Relaxed structures from a DFT study of gaseous SiH2(OMe)2; name: dimethoxysilane

They can include metastable forms and fragments. An ion may have rearranged or come apart. Learned potentials proposed many of the starting structures.

The neutral form of SiH2(OMe)2 (2 C, 8 H, 2 O and 1 Si atoms, singlet), relaxed in ωB97X-D3(BJ):
13
pbc="F F F"
Si -0.981 0.692 -0.183
H -0.907 2.115 -0.59
H -2.368 0.194 -0.023
C -0.138 -1.543 -1.383
O -0.207 -0.126 -1.376
H 0.541 -1.912 -0.595
H -1.133 -1.997 -1.229
H 0.247 -1.868 -2.361
C 1.04 0.906 1.552
O -0.284 0.472 1.286
H 1.193 1.953 1.235
H 1.779 0.272 1.032
H 1.218 0.84 2.636

The cation of SiH2(OMe)2 (2 C, 8 H, 2 O and 1 Si atoms, charge +1, doublet), relaxed in ωB97X-D3(BJ):
13
pbc="F F F"
Si -0.777 1.038 0.199
H -0.167 2.239 -0.405
H -2.18 1.125 0.647
C -0.792 -1.189 -1.56
O -1.135 0.118 -1.291
H -0.166 -1.656 -0.789
H -1.752 -1.735 -1.735
H -0.343 -1.197 -2.581
C 1.533 0.263 1.519
O 0.149 0.142 1.128
H 2.056 -0.658 1.229
H 1.57 0.38 2.609
H 2.003 1.131 1.032
